Relaxed structures from a DFT study of MoH2Cp2 adsorbed on Si-terminated Mo5Si3(110)

They can include metastable forms and reference structures, such as a clean host or a free molecule. Learned potentials proposed many of the starting structures, and made any amorphous part.

A slab (C10H12Mo51Si40), relaxed in rev-vdW-DF2 with the first 35 atoms held:
113
Lattice="14.0363 0 0 -6.6495 11.9353 0 0 0 25" pbc="T T F"
Si 1.071 0.597 6
Si 3.213 1.79 6
Si 5.356 2.984 6
Si 7.498 4.177 6
Si 9.64 5.371 6
Si -2.254 6.564 6
Si -0.111 7.758 6
Si 2.031 8.951 6
Si 4.173 10.145 6
Si 6.316 11.339 6
Mo 5.286 0.589 7.01
Mo 10.893 0.604 7.01
Mo 1.141 2.991 7.01
Mo 9.571 2.977 7.01
Mo -0.181 5.364 7.01
Mo 5.425 5.378 7.01
Mo -4.326 7.765 7.01
Mo 4.104 7.751 7.01
Mo -5.648 10.138 7.01
Mo -0.042 10.152 7.01
Si 8.089 0.597 7.129
Si -1.662 2.984 7.129
Si 2.622 5.371 7.129
Si 6.907 7.758 7.129
Si -2.845 10.145 7.129
Mo 2.634 0.311 8.058
Mo -0.491 0.882 8.058
Mo 6.918 2.699 8.058
Mo 3.793 3.269 8.058
Mo -2.833 5.086 8.058
Mo 8.078 5.656 8.058
Mo 1.451 7.473 8.058
Mo -1.674 8.043 8.058
Mo 5.736 9.86 8.058
Mo 2.611 10.43 8.058
Mo 7.034 0.018 9.424
Mo 9.144 1.178 9.427
Si 4.831 1.398 9.381
Si 1.582 2.169 9.388
Mo 11.322 2.398 9.429
Mo -0.608 3.566 9.43
Si 9.124 3.777 9.38
Si 5.875 4.582 9.378
Mo 1.572 4.783 9.425
Mo 3.674 5.96 9.424
Si -0.627 6.165 9.379
Si -3.874 6.957 9.381
Mo 5.848 7.18 9.42
Mo 7.964 8.347 9.423
Si 3.654 8.559 9.38
Si 0.401 9.351 9.376
Mo -3.898 9.557 9.414
Mo -1.792 10.74 9.414
Si -6.093 10.943 9.403
Si 4.71 11.735 9.383
Mo 6.924 2.677 10.727
Mo 3.777 3.304 10.727
Mo -2.817 5.056 10.734
Mo 8.067 5.682 10.722
Mo 1.467 7.455 10.726
Mo -1.686 8.065 10.724
Mo 2.591 10.461 10.722
Mo 2.628 0.269 10.768
Mo -0.504 0.903 10.777
Mo 5.773 9.845 10.751
Mo 5.285 0.59 11.729
Mo 10.844 0.637 11.723
Mo 9.565 2.98 11.739
Mo 1.133 3.051 11.73
Mo -0.177 5.369 11.738
Mo 5.419 5.383 11.734
Mo 4.109 7.755 11.729
Mo 9.709 7.756 11.732
Mo -0.043 10.159 11.729
Si 8.07 0.597 11.841
Si 12.369 2.986 11.845
Si 2.632 5.389 11.839
Si 6.893 7.745 11.803
Si -2.818 10.149 11.785
Mo -5.629 10.118 11.905
Si 3.208 1.842 12.739
Si 4.143 10.172 12.732
Si 1.054 0.687 12.802
Si 5.355 2.989 12.762
Si 7.492 4.184 12.755
Si 9.637 5.377 12.758
Si -2.255 6.571 12.756
Si -0.113 7.766 12.759
Si 2.027 8.956 12.756
Si 6.251 11.393 12.811
H -5.14 9.471 13.575
H -3.536 11.534 14.148
H 0.763 0.604 14.561
Mo 7.998 10.761 14.556
H 5.94 8.592 14.693
H -3.033 9.061 14.973
C -3.842 11.178 15.145
C 6.479 9.255 15.368
H 5.114 11.043 15.527
C -3.136 9.964 15.576
C 6.052 10.562 15.79
H 8.314 8.069 15.899
C 7.719 8.972 16.017
C 3.008 0.207 16.241
H 2.641 1.233 16.234
C 7.039 11.075 16.683
C 8.058 10.094 16.823
C -2.61 10.181 16.824
H 13.671 0.111 17.168
C -2.928 11.533 17.239
H -2.036 9.463 17.41
H -5.069 10.205 17.408
H 4.012 0.047 18.188

A slab (C10H12Mo51Si40), relaxed in rev-vdW-DF2 with the first 35 atoms held:
113
Lattice="14.0363 0 0 -6.6495 11.9353 0 0 0 25" pbc="T T F"
Si 1.071 0.597 6
Si 3.213 1.79 6
Si 5.356 2.984 6
Si 7.498 4.177 6
Si 9.64 5.371 6
Si -2.254 6.564 6
Si -0.111 7.758 6
Si 2.031 8.951 6
Si 4.173 10.145 6
Si 6.316 11.339 6
Mo 5.286 0.589 7.01
Mo 10.893 0.604 7.01
Mo 1.141 2.991 7.01
Mo 9.571 2.977 7.01
Mo -0.181 5.364 7.01
Mo 5.425 5.378 7.01
Mo -4.326 7.765 7.01
Mo 4.104 7.751 7.01
Mo -5.648 10.138 7.01
Mo -0.042 10.152 7.01
Si 8.089 0.597 7.129
Si -1.662 2.984 7.129
Si 2.622 5.371 7.129
Si 6.907 7.758 7.129
Si -2.845 10.145 7.129
Mo 2.634 0.311 8.058
Mo -0.491 0.882 8.058
Mo 6.918 2.699 8.058
Mo 3.793 3.269 8.058
Mo -2.833 5.086 8.058
Mo 8.078 5.656 8.058
Mo 1.451 7.473 8.058
Mo -1.674 8.043 8.058
Mo 5.736 9.86 8.058
Mo 2.611 10.43 8.058
Mo 7.032 0.008 9.409
Mo 9.148 1.186 9.448
Si 4.847 1.397 9.376
Si 1.58 2.184 9.376
Mo 11.315 2.395 9.448
Mo -0.605 3.572 9.409
Si 9.129 3.768 9.41
Si 5.875 4.573 9.377
Mo 1.568 4.785 9.421
Mo 3.675 5.955 9.424
Si -0.637 6.163 9.377
Si -3.877 6.959 9.378
Mo 5.852 7.173 9.425
Mo 7.962 8.343 9.425
Si 3.654 8.557 9.378
Si 0.414 9.353 9.377
Mo -3.898 9.561 9.424
Mo -1.791 10.731 9.421
Si -6.098 10.943 9.378
Si 4.684 11.748 9.41
Mo 2.656 0.287 10.718
Mo 13.512 0.887 10.739
Mo 6.951 2.693 10.739
Mo 3.771 3.293 10.718
Mo 11.187 5.055 10.741
Mo 8.067 5.676 10.716
Mo 1.46 7.441 10.721
Mo -1.683 8.075 10.721
Mo 5.747 9.84 10.716
Mo 2.626 10.461 10.741
Mo 5.289 0.591 11.723
Mo 1.138 2.99 11.723
Mo -0.181 5.364 11.725
Mo 5.404 5.389 11.723
Mo 4.104 7.728 11.724
Mo -4.326 7.788 11.724
Mo -5.627 10.127 11.723
Mo -0.042 10.152 11.725
Si 8.067 0.582 11.758
Si -1.64 2.998 11.758
Si 2.606 5.361 11.837
Si 6.907 7.758 11.829
Si -2.828 10.155 11.837
Mo 10.892 0.598 11.938
Mo 9.571 2.983 11.938
Si 1.086 0.589 12.737
Si 5.341 2.992 12.737
Si -2.252 6.579 12.736
Si 2.03 8.937 12.736
Si 3.214 1.79 12.755
Si 7.452 4.236 12.763
Si 9.614 5.442 12.767
Si -0.111 7.758 12.758
Si 4.2 10.073 12.767
Si 6.362 11.28 12.763
H 10.815 0.664 13.909
H 9.648 2.917 13.909
H 7.327 1.701 14.146
H -0.9 1.878 14.147
H -2.171 4.24 14.239
H 1.949 11.274 14.241
C 8.598 0.091 15.028
C 7.931 1.341 14.974
C 12.532 2.239 14.975
C 11.865 3.489 15.027
Mo 10.231 1.79 15.184
C 12.278 1.529 16.18
C 8.185 2.052 16.179
C 11.178 3.59 16.263
C 2.636 11.927 16.264
H 7.768 3.018 16.448
H 12.694 0.563 16.451
H 10.604 4.446 16.606
H 3.21 11.071 16.609
C 9.002 1.198 16.993
C 11.46 2.385 16.993
H 9.282 1.394 18.021
H 11.18 2.19 18.021

A slab (C10H12Mo51Si40), relaxed in rev-vdW-DF2 with the first 35 atoms held:
113
Lattice="14.0363 0 0 -6.6495 11.9353 0 0 0 25" pbc="T T F"
Si 1.071 0.597 6
Si 3.213 1.79 6
Si 5.356 2.984 6
Si 7.498 4.177 6
Si 9.64 5.371 6
Si -2.254 6.564 6
Si -0.111 7.758 6
Si 2.031 8.951 6
Si 4.173 10.145 6
Si 6.316 11.339 6
Mo 5.286 0.589 7.01
Mo 10.893 0.604 7.01
Mo 1.141 2.991 7.01
Mo 9.571 2.977 7.01
Mo -0.181 5.364 7.01
Mo 5.425 5.378 7.01
Mo -4.326 7.765 7.01
Mo 4.104 7.751 7.01
Mo -5.648 10.138 7.01
Mo -0.042 10.152 7.01
Si 8.089 0.597 7.129
Si -1.662 2.984 7.129
Si 2.622 5.371 7.129
Si 6.907 7.758 7.129
Si -2.845 10.145 7.129
Mo 2.634 0.311 8.058
Mo -0.491 0.882 8.058
Mo 6.918 2.699 8.058
Mo 3.793 3.269 8.058
Mo -2.833 5.086 8.058
Mo 8.078 5.656 8.058
Mo 1.451 7.473 8.058
Mo -1.674 8.043 8.058
Mo 5.736 9.86 8.058
Mo 2.611 10.43 8.058
Mo 7.037 0.011 9.426
Mo 9.142 1.181 9.428
Si 4.836 1.389 9.379
Si 1.586 2.189 9.38
Mo 11.325 2.395 9.427
Mo -0.611 3.574 9.427
Si 9.128 3.778 9.378
Si 5.872 4.576 9.377
Mo 1.566 4.79 9.428
Mo 3.674 5.962 9.422
Si -0.624 6.177 9.38
Si -3.878 6.964 9.379
Mo 5.846 7.177 9.419
Mo 7.959 8.347 9.422
Si 3.652 8.56 9.379
Si 0.425 9.345 9.382
Mo -3.903 9.564 9.425
Mo -1.79 10.723 9.427
Si 7.93 10.942 9.382
Si 4.687 11.722 9.381
Mo 2.646 0.288 10.729
Mo -0.503 0.909 10.733
Mo 6.935 2.667 10.727
Mo 3.784 3.295 10.723
Mo -2.821 5.063 10.73
Mo 8.063 5.674 10.721
Mo -1.692 8.068 10.731
Mo 5.755 9.841 10.749
Mo 1.457 7.442 10.758
Mo 2.597 10.462 10.762
Mo 5.289 0.583 11.736
Mo 10.895 0.651 11.72
Mo 1.141 2.997 11.734
Mo 9.576 2.975 11.737
Mo -0.182 5.364 11.735
Mo 5.433 5.36 11.728
Mo 9.701 7.766 11.731
Mo -5.648 10.139 11.735
Mo -0.086 10.17 11.719
Si 8.09 0.596 11.841
Si -1.651 2.994 11.839
Si 2.624 5.374 11.822
Mo 4.092 7.75 11.76
Si 6.904 7.754 11.8
Si -2.861 10.139 11.839
Si 1.077 0.603 12.761
Si 3.212 1.793 12.752
Si 5.358 2.982 12.758
Si 7.497 4.175 12.754
Si 9.636 5.376 12.758
Si -2.265 6.562 12.758
Si -0.146 7.78 12.766
Si 1.996 8.969 12.77
Si 4.178 10.189 12.779
Si 6.312 11.369 12.77
H 3.973 7.513 13.598
H 6.176 8.204 14.225
H 2.265 7.683 14.645
H 1.028 10.7 14.618
Mo 3.497 8.832 14.832
H 3.412 11.899 15.019
H 4.589 6.181 15.064
C 5.723 8.126 15.215
C 1.798 10.367 15.312
C 3.056 11.009 15.533
C 4.885 7.043 15.661
C 1.697 9.277 16.231
H 0.852 8.6 16.316
C 6.309 8.711 16.384
H 6.984 9.566 16.372
C 3.703 10.34 16.615
C 2.864 9.278 17.047
H 4.668 10.6 17.036
C 4.987 7.008 17.089
C 5.87 8.011 17.518
H 4.461 6.3 17.73
H 3.083 8.58 17.848
H 6.123 8.242 18.551

A slab (C10H12Mo51Si40), relaxed in rev-vdW-DF2 with the first 35 atoms held:
113
Lattice="14.0363 0 0 -6.6495 11.9353 0 0 0 25" pbc="T T F"
Si 1.071 0.597 6
Si 3.213 1.79 6
Si 5.356 2.984 6
Si 7.498 4.177 6
Si 9.64 5.371 6
Si -2.254 6.564 6
Si -0.111 7.758 6
Si 2.031 8.951 6
Si 4.173 10.145 6
Si 6.316 11.339 6
Mo 5.286 0.589 7.01
Mo 10.893 0.604 7.01
Mo 1.141 2.991 7.01
Mo 9.571 2.977 7.01
Mo -0.181 5.364 7.01
Mo 5.425 5.378 7.01
Mo -4.326 7.765 7.01
Mo 4.104 7.751 7.01
Mo -5.648 10.138 7.01
Mo -0.042 10.152 7.01
Si 8.089 0.597 7.129
Si -1.662 2.984 7.129
Si 2.622 5.371 7.129
Si 6.907 7.758 7.129
Si -2.845 10.145 7.129
Mo 2.634 0.311 8.058
Mo -0.491 0.882 8.058
Mo 6.918 2.699 8.058
Mo 3.793 3.269 8.058
Mo -2.833 5.086 8.058
Mo 8.078 5.656 8.058
Mo 1.451 7.473 8.058
Mo -1.674 8.043 8.058
Mo 5.736 9.86 8.058
Mo 2.611 10.43 8.058
Mo 7.029 0.01 9.413
Mo 9.148 1.187 9.411
Si 4.842 1.382 9.4
Si 1.593 2.182 9.381
Mo 11.324 2.399 9.434
Mo -0.608 3.568 9.427
Si 9.13 3.77 9.4
Si 5.874 4.575 9.362
Mo 1.567 4.785 9.425
Mo 3.673 5.958 9.42
Si -0.638 6.162 9.38
Si -3.874 6.955 9.381
Mo 5.854 7.177 9.419
Mo 7.963 8.343 9.425
Si 3.653 8.56 9.385
Si 0.414 9.352 9.376
Mo -3.897 9.558 9.427
Mo -1.794 10.727 9.435
Si -6.085 10.946 9.38
Si 4.684 11.731 9.375
Mo 2.682 0.297 10.75
Mo 13.529 0.902 10.727
Mo 6.914 2.704 10.719
Mo 3.767 3.285 10.715
Mo 8.079 5.688 10.716
Mo 1.456 7.438 10.715
Mo -1.68 8.07 10.73
Mo 5.764 9.836 10.715
Mo 2.594 10.463 10.749
Mo 11.19 5.037 10.75
Si 8.068 0.64 11.748
Mo 10.92 0.605 11.729
Mo 1.131 2.989 11.731
Mo -0.182 5.359 11.731
Mo 5.397 5.428 11.692
Mo -4.323 7.775 11.732
Mo 4.097 7.763 11.739
Mo -5.64 10.135 11.732
Mo -0.058 10.131 11.73
Mo 5.313 0.56 11.819
Mo 9.583 2.941 11.817
Si 12.374 2.979 11.84
Si 2.616 5.369 11.836
Si 6.91 7.762 11.837
Si -2.841 10.145 11.842
Si 5.334 3.066 12.714
Si 7.44 4.239 12.713
Si -2.249 6.564 12.749
Si 1.071 0.592 12.75
Si 3.197 1.8 12.791
Si 9.642 5.391 12.791
Si -0.103 7.744 12.761
Si 2.026 8.937 12.75
Si 4.192 10.14 12.753
Si 6.324 11.324 12.758
H 1.97 11.619 13.648
H 6.101 0.695 13.676
H 9.054 2.354 13.676
Mo 7.278 2.061 14.094
C 8.43 0.026 14.672
H 10.514 0.827 15.115
H 0.036 10.576 15.135
H 4.85 3.622 15.258
H 7.213 4.945 15.259
C 9.694 0.175 15.417
C 1.016 10.952 15.427
C 5.819 3.193 15.503
C 7.073 3.895 15.504
C 6.046 1.895 16.057
C 8.061 3.023 16.057
H 5.299 1.117 16.194
H 9.114 3.254 16.195
C 7.416 1.812 16.426
C 1.754 10.562 16.514
C 3.014 11.282 16.508
H 7.891 0.963 16.905
H 3.805 11.166 17.248
H 1.457 9.825 17.26
